Relaxed structures from a DFT study of these cases:
- an O vacancy with added SH near the interface of amorphous SiO2 on amorphous InGaZnO4 (model 2)
- an O vacancy near the interface of amorphous SiO2 on amorphous InGaZnO4 (model 2)

They can include metastable forms and reference structures, such as a clean host or a free molecule. Learned potentials proposed many of the starting structures, and made any amorphous part.

A periodic cell (Ga20HIn20O149SSi35Zn20, charge +1), relaxed in r2SCAN:
246
Lattice="11 0 0 0 11 0 0 0 26.7144" pbc="T T T"
O 4.739 3.182 0.023
In 10.989 9.036 0.021
In 8.431 5.814 0.088
Zn 9.018 1.171 0.227
O 6.991 1.484 0.19
O 3.529 9.028 0.153
Zn 10.748 3.511 0.596
O 7.226 3.994 0.573
O 6.717 6.918 0.737
Zn 5.888 0.169 0.928
O 6.803 9.493 0.876
O 9.743 10.547 0.962
Ga 2.546 10.504 1.085
Zn 2.663 7.553 1.232
O 9.73 7.805 1.253
Zn 2.363 2.538 1.729
O 3.966 6.23 1.685
O 4.23 0.052 1.761
O 9.565 2.421 1.791
O 1.435 9.171 1.801
O 1.043 4.083 1.998
O 1.63 0.833 2.144
O 9.109 5.346 2.084
In 8.498 9.238 2.226
Zn 10.736 6.581 2.309
Zn 10.584 0.723 2.412
In 7.919 3.465 2.57
In 5.731 6.67 2.573
O 1.499 6.841 2.95
O 3.477 3.294 3.051
In 2.841 5.243 3.165
O 6.63 2.031 3.348
O 7.479 7.664 3.431
Ga 4.585 10.267 3.425
O 8.966 10.823 3.507
O 6.776 5.099 3.642
Ga 1.65 8.61 3.614
O 3.559 8.755 3.677
O 6.386 10.205 3.728
In 0.071 3.607 3.763
Ga 8.518 6.024 3.804
Zn 4.855 2.396 4.006
Zn 1.95 0.848 4.221
O 0.183 1.645 4.236
Ga 7.401 0.677 4.363
O 9.169 4.11 4.38
O 4.449 6.262 4.421
O 10.078 6.806 4.396
O 3.892 0.627 4.457
O 0.947 10.031 4.604
Zn 10.109 0.116 5.114
O 1.557 4.668 5.058
Zn 6.902 8.705 5.084
Ga 5.766 5.181 5.315
Ga 3.746 7.732 5.433
O 1.828 7.811 5.539
O 8.639 1.367 5.603
O 4.634 3.651 5.602
O 5.038 9.045 5.935
In 0.293 6.37 6.039
Ga 2.806 3.62 6.054
O 6.67 6.803 6.125
O 8.324 9.612 6.06
O 6.178 1.01 6.216
O 2.395 1.809 6.209
In 9.013 3.276 6.352
O 7.071 4.299 6.42
Ga 1.127 9.511 6.438
In 4.324 0.102 6.477
O 10.992 10.984 6.91
O 9.577 5.372 7.055
O 3.999 6.723 7.055
Zn 7.851 0.447 7.23
Zn 6.127 2.747 7.206
Ga 0.912 1.513 7.321
O 10.898 3.039 7.279
Ga 7.769 5.876 7.301
O 2.711 9.939 7.257
O 10.918 8.357 7.447
Zn 5.572 7.816 7.478
Ga 9.123 8.925 7.514
O 2.854 4.101 7.824
O 8.036 2.32 8.097
O 1.113 6.141 8.159
Ga 2.996 5.902 8.319
Zn 10.96 4.563 8.439
O 8.308 7.497 8.353
O 4.451 0.701 8.571
O 8.434 10.22 8.725
Zn 3.378 2.522 8.831
O 1.696 1.473 8.99
O 5.511 3.124 9.005
O 5.452 8.888 8.994
O 7.102 5.463 9.055
Ga 0.675 7.848 9.214
In 3.534 9.811 9.159
O 2.579 7.835 9.59
Ga 8.607 2.754 9.765
Ga 8.664 6.29 9.809
Ga 5.652 4.708 9.915
O 4.073 5.703 9.871
Zn 9.926 10.689 9.924
O 10.006 1.614 10.047
O 9.459 4.476 9.953
In 7.128 9.126 10.146
O 0.494 9.574 10.055
O 10.426 6.967 10.31
In 5.353 1.419 10.382
Ga 0.736 2.122 10.386
O 1.187 3.943 10.593
O 3.782 2.74 10.812
O 3.445 10.706 11.036
Ga 3.553 7.171 11.105
O 7.444 2.205 11.161
O 7.867 7.301 11.171
Zn 10.858 5.164 11.259
O 6.156 10.703 11.313
O 8.804 9.881 11.451
Ga 2.814 4.054 11.566
O 5.188 7.942 11.688
O 6.094 4.801 11.761
In 1.515 10.223 11.786
O 0.933 1.217 11.925
O 2.972 5.811 12.268
In 9.54 8.116 12.371
O 2.688 8.457 12.38
In 7.753 0.466 12.485
In 4.488 9.745 12.562
Zn 6.896 3.381 12.746
In 6.45 6.635 12.667
O 2.634 3.486 13.308
S 10.65 6.022 13.269
Zn 1.536 7.247 13.34
O 0.22 9.148 13.328
O 6.316 1.774 13.6
H 8.685 5.068 13.701
In 1.193 1.992 13.839
O 10.237 2.668 13.914
O 8.017 7.399 13.861
O 1.974 10.931 13.941
O 8.201 4.292 14.045
O 5.31 10.459 14.22
O 8.352 10.683 14.217
In 3.391 5.08 14.327
O 5.213 6.288 14.41
Si 0.87 9.977 14.616
Si 5.491 0.952 14.773
Si 9.345 3.404 14.992
O 4.063 1.668 15.073
O 2.211 6.567 15.151
O 10.746 10.879 15.333
Si 8.129 7.644 15.481
Si 9.206 10.382 15.517
O 1.668 2.702 15.683
O 4.054 8.306 15.721
O 1.478 8.971 15.707
O 8.343 2.465 15.815
Si 5.274 7.252 15.764
O 9.242 8.769 15.751
O 6.629 8.083 15.908
O 10.087 4.402 16.045
Si 3.161 2.481 16.131
Si 2.544 7.849 16.112
O 6.248 0.993 16.205
O 3.954 4 16.189
O 8.491 6.357 16.36
Si 7.692 1.369 16.808
O 8.631 0.065 16.858
O 5.066 6.228 16.992
Si 9.45 5.358 17.203
Si 4.734 4.731 17.47
O 3.142 1.882 17.612
O 2.493 7.573 17.677
O 6.062 3.94 17.83
O 10.479 6.192 18.135
O 8.58 4.464 18.211
O 7.62 1.97 18.298
O 0.723 0.754 18.404
Si 7.378 3.516 18.686
O 3.724 4.741 18.701
Si 2.005 1.742 18.756
O 1.394 3.165 19.221
Si 2.532 7.909 19.258
O 9.888 9.732 19.281
Si 10.841 0.034 19.581
O 2.969 9.43 19.556
Si 10.801 6.521 19.71
O 1.078 7.502 19.805
O 2.897 1.073 19.931
O 3.61 6.996 20.013
Si 3.786 5.413 20.184
O 9.888 1.114 20.347
O 7.226 3.669 20.267
O 9.635 7.391 20.444
O 0.083 5.101 20.462
Si 1.227 3.954 20.631
Si 9.266 8.965 20.617
Si 2.548 10.632 20.565
O 0.95 10.552 20.672
O 5.227 5.245 20.822
O 2.611 4.707 21.025
O 7.67 9.05 20.961
Si 6.413 4.382 21.463
Si 9.372 0.574 21.799
O 0.958 2.825 21.757
O 9.797 9.96 21.845
O 7.75 0.537 21.904
O 3.179 10.593 22.019
Si 7.211 10.013 22.22
O 5.741 3.204 22.323
O 7.323 5.389 22.297
O 5.618 9.891 22.317
O 10.03 1.493 22.948
Si 4.385 10.606 23.066
Si 0.455 2.242 23.172
O 8.776 7.388 23.343
O 9.627 4.986 23.398
Si 8.254 5.855 23.529
O 4.888 1.054 23.564
Si 5.258 2.607 23.712
O 7.813 9.719 23.707
O 1.382 1.205 24.031
O 0.477 3.467 24.213
O 3.898 3.341 24.252
O 0.949 5.992 24.288
Si 8.856 8.653 24.355
O 3.829 9.84 24.36
Si 10.784 4.881 24.492
O 6.431 2.872 24.809
O 3.235 7.282 24.849
O 10.302 9.151 24.798
O 7.572 5.624 24.945
Si 2.04 6.347 25.424
O 5.585 8.319 25.438
Si 3.996 8.617 25.38
Si 1.195 1.249 25.654
Si 3.433 3.51 25.782
O 8.165 8.175 25.777
O 2.701 4.932 25.99
O 10.243 4.899 26.044
O 10.78 1.825 26.19
O 2.366 2.328 26.295
O 1.519 10.784 26.255
Si 6.354 2.943 26.426
Si 6.743 8.253 26.529
O 1.283 7.146 26.61

A periodic cell (Ga20HIn20O149SSi35Zn20, charge +2, net moment 1 μB), relaxed in r2SCAN:
246
Lattice="11 0 0 0 11 0 0 0 26.7144" pbc="T T T"
O 4.741 3.154 0.037
In 8.392 5.732 0.021
In 0.045 9.035 0.054
Zn 9.025 1.202 0.222
O 7.002 1.45 0.226
O 3.565 9.04 0.165
Zn 10.763 3.516 0.587
O 7.228 3.956 0.572
O 6.729 6.881 0.732
Zn 5.893 0.114 0.914
O 6.849 9.464 0.875
O 9.767 10.598 1.035
Ga 2.579 10.51 1.093
Zn 2.697 7.559 1.234
O 9.79 7.887 1.322
Zn 2.358 2.551 1.703
O 3.981 6.216 1.678
O 4.252 0.056 1.788
O 9.58 2.425 1.789
O 1.472 9.186 1.811
O 1.044 4.089 1.995
O 9.111 5.368 2.044
O 1.639 0.843 2.162
Zn 10.756 6.564 2.288
In 8.489 9.222 2.269
Zn 10.597 0.739 2.454
In 7.936 3.464 2.572
In 5.744 6.652 2.566
O 1.518 6.848 2.936
O 3.447 3.281 3.062
In 2.849 5.247 3.16
O 6.637 2.059 3.384
O 7.483 7.66 3.434
Ga 4.624 10.261 3.446
O 9.043 10.85 3.491
O 6.798 5.097 3.636
Ga 1.667 8.607 3.619
O 3.586 8.757 3.681
O 6.446 10.222 3.729
In 0.1 3.612 3.776
Ga 8.537 6.023 3.783
Zn 4.843 2.405 3.992
O 0.161 1.617 4.188
Zn 1.97 0.855 4.261
O 9.186 4.101 4.36
O 4.466 6.255 4.413
O 10.1 6.787 4.379
O 3.928 0.618 4.482
Ga 7.341 0.726 4.453
O 0.948 10.033 4.606
O 1.568 4.679 5.043
Zn 6.937 8.686 5.102
Zn 10.08 0.024 5.165
Ga 5.781 5.182 5.31
Ga 3.771 7.729 5.428
O 1.85 7.815 5.526
O 8.676 1.351 5.615
O 4.65 3.645 5.6
O 5.079 9.044 5.923
Ga 2.816 3.632 6.04
In 0.301 6.379 6.041
O 8.45 9.591 5.967
O 2.348 1.833 6.138
O 6.681 6.811 6.121
O 6.228 1.003 6.212
In 9.023 3.301 6.346
O 7.08 4.307 6.411
Ga 1.156 9.508 6.439
In 4.377 0.072 6.494
O 0.016 10.997 6.899
O 9.578 5.387 7.044
O 4.014 6.725 7.044
Zn 6.121 2.775 7.215
O 2.738 9.94 7.246
Zn 7.891 0.509 7.293
Ga 0.913 1.542 7.313
O 10.908 3.071 7.253
Ga 7.776 5.889 7.305
O 10.937 8.367 7.433
Zn 5.578 7.807 7.496
Ga 9.141 8.927 7.498
O 2.874 4.107 7.804
O 8.034 2.363 8.089
O 1.122 6.144 8.13
Ga 3 5.91 8.31
O 8.302 7.521 8.34
Zn 10.953 4.581 8.453
O 4.462 0.719 8.555
O 8.44 10.228 8.687
Zn 3.392 2.546 8.834
O 1.712 1.496 8.966
O 5.519 3.133 9.015
O 5.455 8.929 8.973
O 7.092 5.497 9.05
Ga 0.679 7.858 9.211
In 3.523 9.83 9.169
O 2.582 7.842 9.569
Ga 8.605 2.772 9.775
Ga 8.658 6.318 9.819
O 9.445 4.49 9.946
Ga 5.652 4.725 9.919
O 4.071 5.714 9.861
Zn 9.928 10.696 9.923
O 10.014 1.624 9.974
O 0.511 9.597 10.023
In 7.117 9.141 10.15
O 10.427 6.963 10.269
In 5.334 1.429 10.405
Ga 0.734 2.139 10.36
O 1.173 3.966 10.561
O 3.769 2.763 10.809
O 3.438 10.737 11.033
Ga 3.537 7.183 11.1
O 7.448 2.211 11.161
O 7.854 7.325 11.182
Zn 10.848 5.187 11.256
O 6.145 10.713 11.314
O 8.793 9.905 11.426
Ga 2.794 4.078 11.558
O 5.173 7.955 11.677
O 6.094 4.812 11.757
In 1.497 10.245 11.783
O 0.908 1.237 11.899
O 2.953 5.83 12.258
In 9.474 8.161 12.443
O 2.667 8.479 12.359
In 7.739 0.476 12.498
In 4.468 9.752 12.562
In 6.412 6.641 12.681
Zn 6.895 3.393 12.751
O 2.587 3.512 13.293
S 10.614 6.051 13.255
Zn 1.505 7.272 13.322
O 0.191 9.174 13.311
O 6.3 1.778 13.586
H 8.633 5.091 13.747
In 1.157 2.016 13.822
O 10.199 2.679 13.879
O 7.973 7.377 13.892
O 1.923 10.964 13.934
O 8.167 4.294 14.066
O 5.265 10.482 14.22
O 8.323 10.575 14.181
In 3.341 5.087 14.343
O 5.171 6.29 14.424
Si 0.824 10.005 14.61
Si 5.453 0.978 14.763
O 4.034 1.718 15.044
Si 9.327 3.399 14.987
O 2.167 6.593 15.124
O 10.682 10.879 15.331
Si 8.088 7.616 15.519
Si 9.155 10.345 15.519
O 1.628 2.713 15.672
O 4.013 8.324 15.714
O 1.442 8.997 15.688
O 8.356 2.426 15.806
Si 5.22 7.258 15.781
O 9.213 8.735 15.771
O 6.59 8.062 15.941
O 10.076 4.402 16.029
Si 3.118 2.487 16.126
Si 2.498 7.869 16.095
O 6.209 1.022 16.191
O 3.881 4.018 16.22
O 8.452 6.325 16.391
O 8.553 0.027 16.845
Si 7.657 1.362 16.803
O 4.952 6.251 17.012
Si 9.454 5.343 17.209
Si 4.753 4.721 17.457
O 3.109 1.842 17.587
O 6.158 3.989 17.601
O 2.409 7.58 17.652
O 10.48 6.198 18.125
O 8.637 4.424 18.24
O 7.582 1.973 18.289
O 0.7 0.745 18.418
Si 7.355 3.538 18.613
Si 1.996 1.72 18.754
O 3.921 4.608 18.809
O 1.406 3.156 19.21
Si 2.508 7.887 19.235
O 9.878 9.722 19.301
O 2.944 9.405 19.549
Si 10.829 0.025 19.6
Si 10.789 6.5 19.71
O 1.081 7.458 19.835
O 2.892 1.049 19.924
O 3.626 6.964 19.907
O 7.027 3.756 20.153
Si 3.799 5.406 20.227
O 9.873 1.097 20.375
O 0.038 5.066 20.445
O 9.63 7.375 20.45
Si 1.206 3.946 20.615
Si 9.267 8.947 20.635
Si 2.539 10.608 20.56
O 0.942 10.546 20.687
O 2.564 4.738 21.007
O 7.673 9.028 20.991
O 5.14 5.337 21.073
Si 6.395 4.429 21.47
Si 9.377 0.552 21.831
O 0.958 2.814 21.751
O 9.8 9.936 21.874
O 7.757 0.511 21.962
O 3.18 10.555 22.012
O 7.431 5.396 22.207
Si 7.215 9.984 22.249
O 5.623 9.865 22.342
O 5.84 3.207 22.353
O 10.046 1.479 22.972
Si 4.383 10.596 23.057
Si 0.474 2.23 23.169
O 9.676 4.952 23.381
O 8.875 7.365 23.369
O 4.875 1.058 23.525
Si 8.311 5.833 23.48
Si 5.288 2.594 23.705
O 7.806 9.662 23.741
O 1.398 1.186 24.032
O 0.526 3.451 24.222
O 3.936 3.345 24.253
O 0.975 5.99 24.3
Si 8.881 8.63 24.377
O 3.842 9.852 24.377
Si 10.822 4.864 24.483
O 6.446 2.805 24.832
O 7.568 5.577 24.867
O 3.261 7.284 24.873
O 10.29 9.208 24.865
Si 2.067 6.343 25.435
O 5.615 8.325 25.447
Si 4.024 8.624 25.385
Si 1.204 1.243 25.649
Si 3.451 3.502 25.776
O 8.203 8.095 25.792
O 2.723 4.924 26
O 10.252 4.889 26.03
O 10.788 1.816 26.194
O 2.374 2.324 26.295
O 1.527 10.785 26.278
Si 6.35 2.895 26.439
Si 6.774 8.219 26.53
O 1.305 7.144 26.623

A periodic cell (Ga20HIn20O149SSi35Zn20, charge +1), relaxed in r2SCAN:
246
Lattice="11 0 0 0 11 0 0 0 26.7144" pbc="T T T"
O 4.724 3.206 0.006
In 10.962 9.041 0.011
In 8.45 5.851 0.12
O 3.497 9.022 0.145
Zn 9.009 1.179 0.218
O 6.977 1.512 0.181
Zn 10.743 3.516 0.584
O 7.21 4.023 0.589
O 6.715 6.94 0.738
Zn 5.871 0.204 0.924
O 6.756 9.51 0.879
O 9.714 10.545 0.957
Ga 2.524 10.499 1.07
Zn 2.641 7.538 1.214
O 9.693 7.787 1.228
O 4.211 0.051 1.748
Zn 2.361 2.521 1.717
O 3.948 6.212 1.654
O 9.56 2.421 1.782
O 1.396 9.169 1.779
O 1.044 4.067 1.987
O 1.612 0.825 2.132
O 9.117 5.335 2.097
In 8.46 9.237 2.218
Zn 10.713 6.595 2.32
Zn 10.565 0.711 2.412
In 7.912 3.456 2.572
In 5.718 6.644 2.552
O 1.487 6.834 2.928
O 3.477 3.28 3.036
In 2.826 5.224 3.139
O 6.626 2.017 3.345
O 7.468 7.651 3.426
Ga 4.578 10.257 3.409
O 8.958 10.807 3.509
O 6.772 5.085 3.634
Ga 1.622 8.607 3.589
O 3.534 8.748 3.628
In 0.056 3.593 3.747
O 6.382 10.198 3.712
Ga 8.505 6.012 3.812
Zn 4.85 2.385 3.998
Zn 1.936 0.831 4.215
O 0.169 1.632 4.227
O 3.882 0.618 4.441
Ga 7.392 0.665 4.368
O 9.163 4.09 4.386
O 4.452 6.245 4.371
O 10.066 6.798 4.398
O 0.935 10.021 4.593
Zn 10.102 0.101 5.119
O 1.55 4.639 5.051
Zn 6.899 8.695 5.077
Ga 5.755 5.171 5.31
Ga 3.73 7.723 5.361
O 1.81 7.796 5.511
O 8.63 1.343 5.616
O 4.618 3.639 5.601
O 5.015 9.031 5.875
Ga 2.786 3.567 6.04
In 0.282 6.348 6.041
O 6.669 6.783 6.123
O 8.313 9.589 6.077
O 6.168 0.995 6.213
O 2.378 1.761 6.215
In 9.018 3.248 6.365
O 7.073 4.279 6.398
Ga 1.124 9.479 6.426
In 4.313 0.095 6.464
O 3.982 6.683 6.949
O 10.982 10.938 6.911
O 9.608 5.328 7.051
Zn 7.832 0.412 7.243
Zn 6.112 2.743 7.194
O 2.704 9.939 7.238
O 10.89 2.966 7.309
Ga 7.799 5.859 7.278
Ga 0.915 1.449 7.359
Zn 5.522 7.798 7.432
O 10.922 8.322 7.45
Ga 9.123 8.909 7.533
O 2.799 4.043 7.818
O 8.01 2.288 8.113
Ga 3.019 5.843 8.223
O 1.143 6.117 8.167
O 8.347 7.449 8.355
Zn 0.061 4.479 8.458
O 4.434 0.738 8.568
O 8.405 10.178 8.747
Zn 3.322 2.517 8.912
O 5.452 8.963 8.872
O 1.692 1.374 9.037
O 5.433 3.17 8.968
O 7.206 5.365 9.02
In 3.53 9.861 9.146
Ga 0.674 7.806 9.214
O 4.239 5.863 9.643
O 2.555 7.928 9.595
Ga 8.641 2.732 9.759
Ga 8.732 6.212 9.789
Ga 5.693 4.75 9.861
O 9.527 4.414 9.952
Zn 9.838 10.641 10.012
O 9.994 1.554 10.113
In 7.054 9.047 10.15
O 0.349 9.455 10.146
In 5.419 1.482 10.32
O 10.478 6.875 10.337
Ga 0.745 1.971 10.481
O 1.219 3.796 10.558
O 3.807 2.692 10.919
Ga 3.626 7.159 10.953
O 7.428 2.206 11.134
O 3.351 10.62 11.059
Zn 10.971 5.082 11.238
O 7.953 7.227 11.155
O 6.088 10.725 11.25
O 5.309 7.984 11.491
O 8.671 9.827 11.5
Ga 2.78 3.943 11.707
O 6.148 4.848 11.688
In 1.515 9.965 11.815
O 0.866 0.984 11.997
O 3.074 5.723 12.016
In 9.599 8.082 12.303
In 7.643 0.438 12.467
O 2.884 8.316 12.493
In 4.52 9.718 12.526
In 6.489 6.669 12.62
Zn 6.825 3.41 12.689
S 10.73 5.978 13.225
O 2.117 3.485 13.325
O 0.104 9.191 13.288
H 8.904 4.962 13.462
O 6.254 1.845 13.57
Zn 3.1 6.729 13.648
O 8.044 7.477 13.843
In 1.245 1.651 13.919
O 8.296 4.314 13.915
O 2.062 10.674 14.037
O 5.444 10.485 14.145
O 8.558 0.216 14.216
O 10.487 2.852 14.235
O 5.096 6.687 14.189
Si 0.848 9.774 14.626
Si 5.478 0.986 14.732
In 1.091 4.589 14.797
O 3.981 1.589 15.015
Si 9.295 3.526 15.029
O 2.278 6.264 15.393
Si 8.063 7.808 15.444
O 10.883 10.873 15.359
Si 9.271 10.608 15.487
O 1.725 2.808 15.74
Si 5.194 7.361 15.673
O 1.248 8.655 15.702
O 9.11 9.003 15.662
O 3.864 8.295 15.769
O 8.242 2.718 15.886
O 6.55 8.207 15.863
O 10.103 4.607 16.049
Si 3.27 2.514 16.144
O 6.245 1.079 16.17
O 4.135 3.876 16.244
Si 2.417 7.684 16.22
O 8.505 6.573 16.395
O 8.722 0.304 16.836
Si 7.66 1.514 16.813
O 5.123 6.239 16.82
Si 9.421 5.56 17.248
Si 4.759 4.794 17.418
O 3.104 1.756 17.548
O 2.415 7.557 17.8
O 6.086 4.138 18.001
O 8.614 4.567 18.198
O 10.507 6.322 18.165
O 7.573 2.087 18.312
O 0.703 0.719 18.392
O 3.682 4.896 18.604
Si 1.993 1.704 18.718
Si 7.412 3.635 18.746
O 1.391 3.148 19.153
O 9.883 9.704 19.292
Si 2.525 7.922 19.373
Si 10.822 0.021 19.582
O 2.971 9.444 19.634
Si 10.812 6.553 19.775
O 2.881 1.089 19.921
O 1.078 7.53 19.958
Si 3.793 5.419 20.139
O 3.619 7.016 20.111
O 9.852 1.109 20.313
O 7.378 3.756 20.339
O 0.091 5.086 20.423
O 9.613 7.385 20.494
Si 1.235 3.93 20.576
Si 9.243 8.965 20.638
Si 2.53 10.671 20.603
O 5.24 5.178 20.736
O 0.931 10.582 20.691
O 2.627 4.667 20.958
O 7.644 9.058 20.961
Si 6.432 4.41 21.478
O 0.952 2.808 21.707
Si 9.338 0.593 21.776
O 9.77 9.98 21.846
O 7.717 0.555 21.87
O 3.153 10.686 22.059
Si 7.176 10.036 22.206
O 5.769 3.206 22.313
O 5.582 9.916 22.294
O 7.227 5.473 22.359
O 10.003 1.519 22.911
Si 0.436 2.254 23.135
Si 4.379 10.643 23.083
O 9.572 5.021 23.391
O 8.749 7.436 23.353
O 4.926 1.071 23.595
Si 8.215 5.91 23.558
Si 5.278 2.633 23.712
O 7.778 9.764 23.696
O 1.356 1.223 24.007
O 3.904 3.358 24.23
O 0.445 3.492 24.154
O 0.91 6.011 24.261
Si 8.826 8.708 24.356
O 3.826 9.864 24.368
Si 10.746 4.896 24.468
O 6.442 2.929 24.81
O 3.197 7.304 24.817
O 10.275 9.204 24.79
O 7.566 5.686 24.989
Si 2.009 6.361 25.394
O 5.556 8.307 25.435
Si 3.971 8.622 25.371
Si 1.18 1.26 25.632
Si 3.42 3.527 25.757
O 8.139 8.248 25.779
O 2.678 4.945 25.948
O 10.23 4.897 26.027
O 10.764 1.838 26.166
O 1.505 10.797 26.236
O 2.354 2.342 26.265
Si 6.346 2.979 26.429
Si 6.715 8.273 26.527
O 1.256 7.153 26.587

A periodic cell (Ga20HIn20O149SSi35Zn20, charge +2, net moment 1 μB), relaxed in r2SCAN:
246
Lattice="11 0 0 0 11 0 0 0 26.7144" pbc="T T T"
O 4.707 3.2 0.018
In 10.991 9.043 0.046
In 8.405 5.795 0.081
Zn 8.997 1.217 0.215
O 6.968 1.499 0.194
O 3.507 9.031 0.157
Zn 10.741 3.528 0.58
O 7.197 4.001 0.592
O 6.716 6.923 0.746
Zn 5.856 0.177 0.899
O 6.764 9.496 0.884
O 9.713 10.597 1.027
Ga 2.538 10.502 1.081
Zn 2.654 7.538 1.213
O 9.72 7.857 1.286
O 3.947 6.196 1.648
Zn 2.343 2.53 1.696
O 4.217 0.056 1.771
O 9.561 2.425 1.787
O 1.411 9.182 1.793
O 1.033 4.07 1.988
O 9.109 5.354 2.072
O 1.607 0.831 2.156
Zn 10.713 6.592 2.315
In 8.425 9.218 2.253
Zn 10.567 0.722 2.453
In 7.914 3.456 2.576
In 5.713 6.625 2.55
O 1.493 6.839 2.916
O 3.434 3.263 3.052
In 2.818 5.224 3.135
O 6.621 2.038 3.376
O 7.459 7.644 3.434
Ga 4.61 10.247 3.423
O 9.031 10.822 3.493
O 6.78 5.08 3.629
Ga 1.633 8.601 3.596
O 3.553 8.746 3.63
O 6.434 10.211 3.716
In 0.07 3.589 3.759
Ga 8.511 6.008 3.803
Zn 4.827 2.389 3.984
O 0.138 1.597 4.188
Zn 1.946 0.83 4.26
O 9.168 4.076 4.372
O 4.457 6.231 4.365
O 10.075 6.779 4.391
O 3.912 0.601 4.464
Ga 7.32 0.712 4.459
O 0.927 10.015 4.6
O 1.55 4.642 5.04
Zn 6.928 8.672 5.1
Zn 10.061 10.99 5.171
Ga 5.76 5.165 5.306
Ga 3.748 7.714 5.356
O 1.827 7.792 5.5
O 8.661 1.316 5.625
O 4.625 3.625 5.602
O 5.05 9.022 5.863
Ga 2.788 3.571 6.029
In 0.286 6.347 6.048
O 8.44 9.563 5.985
O 6.676 6.782 6.118
O 6.214 0.98 6.208
O 2.333 1.772 6.154
In 9.029 3.26 6.362
O 7.08 4.276 6.384
Ga 1.15 9.464 6.43
In 4.36 0.058 6.478
O 3.993 6.672 6.936
O 10.998 10.938 6.904
O 9.611 5.327 7.041
Zn 6.105 2.763 7.198
O 2.727 9.934 7.229
Zn 7.868 0.46 7.306
O 10.901 2.98 7.287
Ga 7.809 5.861 7.272
Ga 0.916 1.46 7.355
Zn 5.522 7.775 7.448
O 10.943 8.319 7.439
Ga 9.146 8.903 7.519
O 2.808 4.039 7.804
O 8.012 2.318 8.104
O 1.151 6.109 8.15
Ga 3.025 5.843 8.22
O 8.351 7.457 8.335
O 4.449 0.744 8.547
Zn 0.08 4.468 8.481
O 8.412 10.177 8.71
O 5.463 8.99 8.843
Zn 3.331 2.526 8.912
O 1.706 1.376 9.018
O 5.439 3.172 8.972
O 7.209 5.375 9.007
Ga 0.684 7.803 9.214
In 3.532 9.867 9.152
O 4.252 5.87 9.628
O 2.567 7.921 9.572
Ga 8.643 2.736 9.768
Ga 8.738 6.217 9.784
O 9.525 4.415 9.946
Ga 5.703 4.756 9.862
O 10.005 1.549 10.045
Zn 9.836 10.634 10.019
O 0.364 9.464 10.117
In 7.043 9.043 10.154
In 5.413 1.488 10.333
O 10.483 6.87 10.317
Ga 0.747 1.968 10.464
O 1.211 3.8 10.524
O 3.792 2.69 10.907
Ga 3.627 7.158 10.947
O 7.432 2.2 11.129
O 7.952 7.228 11.145
O 3.348 10.629 11.055
Zn 10.97 5.082 11.241
O 6.078 10.724 11.237
O 5.311 7.99 11.473
O 8.662 9.827 11.481
Ga 2.768 3.942 11.7
O 6.16 4.846 11.68
In 1.508 9.97 11.807
O 0.844 0.985 11.981
O 3.077 5.718 12
In 9.582 8.081 12.322
In 7.614 0.423 12.482
O 2.88 8.309 12.471
In 4.506 9.713 12.531
In 6.484 6.669 12.616
Zn 6.845 3.415 12.696
S 10.736 5.986 13.218
O 2.087 3.482 13.305
O 0.096 9.195 13.272
H 8.904 4.974 13.459
O 6.243 1.853 13.562
Zn 3.087 6.721 13.64
O 8.035 7.486 13.836
In 1.222 1.645 13.913
O 8.294 4.329 13.912
O 2.063 10.666 14.007
O 5.473 10.489 14.119
O 8.586 0.238 14.197
O 10.479 2.863 14.232
O 5.085 6.695 14.171
Si 0.85 9.77 14.612
Si 5.48 0.986 14.73
In 1.084 4.579 14.805
O 3.978 1.567 15.02
Si 9.288 3.536 15.03
O 10.896 10.877 15.345
O 2.272 6.257 15.383
Si 8.057 7.818 15.442
Si 9.28 10.62 15.475
O 9.103 9.017 15.642
O 1.72 2.787 15.725
Si 5.187 7.356 15.664
O 1.244 8.646 15.681
O 3.856 8.29 15.759
O 8.228 2.729 15.878
O 6.541 8.205 15.855
O 10.1 4.615 16.047
Si 3.261 2.494 16.147
O 6.254 1.07 16.162
O 4.12 3.861 16.241
Si 2.41 7.677 16.212
O 8.509 6.585 16.387
O 8.737 0.319 16.824
Si 7.663 1.519 16.809
O 5.116 6.224 16.799
Si 9.415 5.569 17.249
Si 4.749 4.784 17.41
O 3.086 1.743 17.552
O 2.4 7.554 17.791
O 6.074 4.126 17.994
O 8.599 4.574 18.187
O 10.495 6.327 18.173
O 7.577 2.087 18.309
O 0.687 0.718 18.406
O 3.675 4.899 18.596
Si 1.981 1.699 18.728
Si 7.405 3.636 18.739
O 1.385 3.146 19.159
O 9.865 9.704 19.313
Si 2.514 7.924 19.363
Si 10.808 0.02 19.596
O 2.955 9.447 19.62
Si 10.806 6.555 19.782
O 2.867 1.086 19.935
O 1.07 7.534 19.957
Si 3.789 5.426 20.131
O 3.61 7.021 20.101
O 9.84 1.104 20.336
O 7.372 3.76 20.332
O 0.09 5.087 20.429
O 9.611 7.381 20.515
Si 1.236 3.933 20.578
Si 2.517 10.662 20.604
O 5.24 5.195 20.725
Si 9.239 8.96 20.661
O 0.917 10.577 20.703
O 2.63 4.669 20.956
O 7.641 9.046 20.992
Si 6.439 4.44 21.463
O 0.953 2.815 21.717
Si 9.335 0.588 21.799
O 7.714 0.547 21.913
O 9.763 9.973 21.877
O 3.138 10.653 22.064
Si 7.171 10.027 22.23
O 5.785 3.254 22.331
O 7.253 5.52 22.314
O 5.576 9.909 22.315
O 10.006 1.519 22.931
Si 0.438 2.256 23.138
Si 4.368 10.648 23.079
O 9.57 5.002 23.388
O 8.815 7.433 23.391
Si 8.227 5.915 23.536
O 4.902 1.092 23.557
Si 5.269 2.646 23.702
O 7.757 9.739 23.728
O 1.356 1.222 24.018
O 3.898 3.369 24.237
O 0.454 3.49 24.169
O 0.899 6.021 24.271
Si 8.828 8.711 24.384
O 3.837 9.892 24.394
Si 10.745 4.893 24.463
O 6.426 2.905 24.82
O 3.188 7.321 24.828
O 7.537 5.675 24.949
O 10.248 9.276 24.858
Si 2.003 6.37 25.397
O 5.557 8.302 25.447
Si 3.974 8.634 25.375
Si 1.171 1.262 25.636
Si 3.411 3.534 25.759
O 8.151 8.209 25.801
O 10.216 4.897 26.023
O 2.67 4.953 25.957
O 10.753 1.836 26.176
O 2.34 2.349 26.278
O 1.496 10.805 26.264
Si 6.324 2.959 26.431
Si 6.718 8.254 26.532
O 1.252 7.161 26.598
